Relaxed structures: CsNaZnS2

The outermost plane of S on both faces of a (001) film of CsNaZnS2 was replaced by O, Se or Te. The film has 15 atoms in its cell. They relaxed, at the in-plane lattice that an earlier step gave it.

A (001) film of CsNaZnS2, about 8 Å thick (on the ordered crystal's own axes), relaxed in PBEsol (VASP):
15
Lattice="7.1916 -0.0007 0 -3.0767 6.5003 0 0 0 20.037" pbc="T T F"
S 0.433 3.465 6.454
Cs 1.81 0.157 6.888
Na 5.353 2.295 7.075
Zn 2.11 4.207 7.604
S 2.729 6.322 8.146
S 3.527 2.981 9.015
Na 3.849 0.381 10.019
Cs 0.017 2.808 10.019
Zn 3.581 5.103 10.019
S -1.715 6.061 11.022
S 2.115 5.352 11.891
Zn 6.838 0.316 12.433
Na -0.314 4.703 12.962
Cs 3.18 2.32 13.149
S -0.4 2.15 13.583

A (001) film of CsNaZnS2, about 8 Å thick (on the ordered crystal's own axes), relaxed in BLYP (SIESTA):
15
Lattice="7.1916 -0.0007 0 -3.0767 6.5003 0 0 0 20.037" pbc="T T F"
S 0.469 3.555 6.013
Cs 1.818 0.217 6.337
Na 5.449 2.387 6.967
Zn 2.102 4.257 7.368
S 2.773 6.384 8.071
S 3.52 2.962 8.864
Na 3.825 0.397 10.019
Cs 0.071 2.773 10.019
Zn 3.61 5.085 10.019
S -1.701 6.075 11.173
S 2.077 5.286 11.966
Zn 6.79 0.302 12.669
Na -0.357 4.578 13.07
Cs 3.129 2.287 13.7
S -0.465 2.079 14.024

A (001) film of CsNaZnS2, about 8 Å thick (on the ordered crystal's own axes), with O for the outermost S, relaxed in PBEsol (VASP):
15
Lattice="7.1916 -0.0007 0 -3.0767 6.5003 0 0 0 20.101" pbc="T T F"
Na 5.611 2.343 7.184
O 0.522 2.945 7.201
Cs 1.672 0.396 7.296
Zn 1.9 4.005 7.71
S 2.499 6.15 8.079
S 3.573 2.988 9.114
Na 3.839 0.387 10.051
Cs -0.195 2.942 10.051
Zn 3.523 5.14 10.051
S -1.702 6.016 10.987
S 2.172 5.634 12.022
Zn -0.26 0.593 12.391
Cs 2.905 2.343 12.805
O 0.108 2.292 12.9
Na -0.247 4.45 12.917

A (001) film of CsNaZnS2, about 8 Å thick (on the ordered crystal's own axes), with Se for the outermost S, relaxed in PBEsol (VASP):
15
Lattice="7.1916 -0.0007 0 -3.0767 6.5003 0 0 0 20.101" pbc="T T F"
Se 0.463 3.482 6.26
Cs 1.791 0.149 6.844
Na 5.312 2.277 7.076
Zn 2.154 4.226 7.612
S 2.736 6.341 8.192
S 3.528 2.985 9.041
Na 3.836 0.389 10.051
Cs 0.028 2.8 10.051
Zn 3.579 5.105 10.051
S -1.719 6.058 11.06
S 2.1 5.338 11.909
Zn 6.841 0.268 12.489
Na -0.315 4.748 13.025
Cs 3.179 2.341 13.257
Se -0.402 2.115 13.841

A (001) film of CsNaZnS2, about 8 Å thick (on the ordered crystal's own axes), with Te for the outermost S, relaxed in PBEsol (VASP):
15
Lattice="7.1916 -0.0007 0 -3.0767 6.5003 0 0 0 20.101" pbc="T T F"
Te 0.547 3.404 5.911
Cs 1.726 0.012 6.891
Na 5.206 2.211 6.978
Zn 2.2 4.205 7.575
S 2.663 6.34 8.199
S 3.542 3.005 9.055
Na 3.792 0.417 10.051
Cs 0.003 2.816 10.051
Zn 3.535 5.133 10.051
S -1.731 6.036 11.046
S 2.071 5.404 11.902
Zn 6.879 0.235 12.526
Na -0.301 4.873 13.123
Cs 3.274 2.458 13.21
Te -0.295 2.073 14.19

A (001) film of CsNaZnS2, about 8 Å thick (on the ordered crystal's own axes), with Te for the outermost S, relaxed in BLYP (SIESTA):
15
Lattice="7.1916 -0.0007 0 -3.0767 6.5003 0 0 0 20.101" pbc="T T F"
Te 0.608 3.481 5.457
Cs 1.696 0.035 6.397
Na 5.324 2.28 6.813
Zn 2.196 4.244 7.327
S 2.67 6.397 8.128
S 3.548 2.997 8.892
Na 3.754 0.441 10.051
Cs 0.033 2.797 10.051
Zn 3.552 5.121 10.051
S -1.721 6.035 11.209
S 2.022 5.373 11.973
Zn 6.842 0.222 12.774
Na -0.314 4.736 13.288
Cs 3.241 2.475 13.704
Te -0.339 1.985 14.644
